Relaxed crystal structures

Zr2PTe2 (R-3m), relaxed in PBE:
{"group": "R-3m", "cell": {"a": 3.837, "c": 30.7}, "sites": [["Zr", "6c", 0, 0, 0.3802], ["P", "3a", 0, 0, 0], ["Te", "6c", 0, 0, 0.2246]]}

SrSn2P2 (R-3m), relaxed in PBE:
{"group": "R-3m", "cell": {"a": 4.146, "c": 26.951}, "sites": [["Sr", "3a", 0, 0, 0], ["P", "6c", 0, 0, 0.4056], ["Sn", "6c", 0, 0, 0.212]]}

CaGa2As2 (R-3m), relaxed in PBE:
{"group": "R-3m", "cell": {"a": 4.039, "c": 25.165}, "sites": [["Ca", "3a", 0, 0, 0], ["As", "6c", 0, 0, 0.2569], ["Ga", "6c", 0, 0, 0.4509]]}

BaSn2P2 (R-3m), relaxed in PBE:
{"group": "R-3m", "cell": {"a": 4.212, "c": 27.707}, "sites": [["Ba", "3a", 0, 0, 0], ["P", "6c", 0, 0, 0.4092], ["Sn", "6c", 0, 0, 0.2107]]}

CaIn2As2 (R-3m), relaxed in PBE:
{"group": "R-3m", "cell": {"a": 4.227, "c": 26.808}, "sites": [["Ca", "3a", 0, 0, 0], ["As", "6c", 0, 0, 0.2653], ["In", "6c", 0, 0, 0.4473]]}

SrIn2As2 (R-3m), relaxed in PBE:
{"group": "R-3m", "cell": {"a": 4.309, "c": 27.412}, "sites": [["Sr", "3a", 0, 0, 0], ["As", "6c", 0, 0, 0.2611], ["In", "6c", 0, 0, 0.4485]]}

SrGa2As2 (R-3m), relaxed in PBE:
{"group": "R-3m", "cell": {"a": 4.112, "c": 25.844}, "sites": [["Sr", "3a", 0, 0, 0], ["As", "6c", 0, 0, 0.2529], ["Ga", "6c", 0, 0, 0.4522]]}

BaGa2As2 (R-3m), relaxed in PBE:
{"group": "R-3m", "cell": {"a": 4.184, "c": 26.537}, "sites": [["Ba", "3a", 0, 0, 0], ["As", "6c", 0, 0, 0.2492], ["Ga", "6c", 0, 0, 0.4534]]}

CaIn2P2 (R-3m), relaxed in PBE:
{"group": "R-3m", "cell": {"a": 4.082, "c": 26.341}, "sites": [["Ca", "3a", 0, 0, 0], ["P", "6c", 0, 0, 0.2654], ["In", "6c", 0, 0, 0.4465]]}
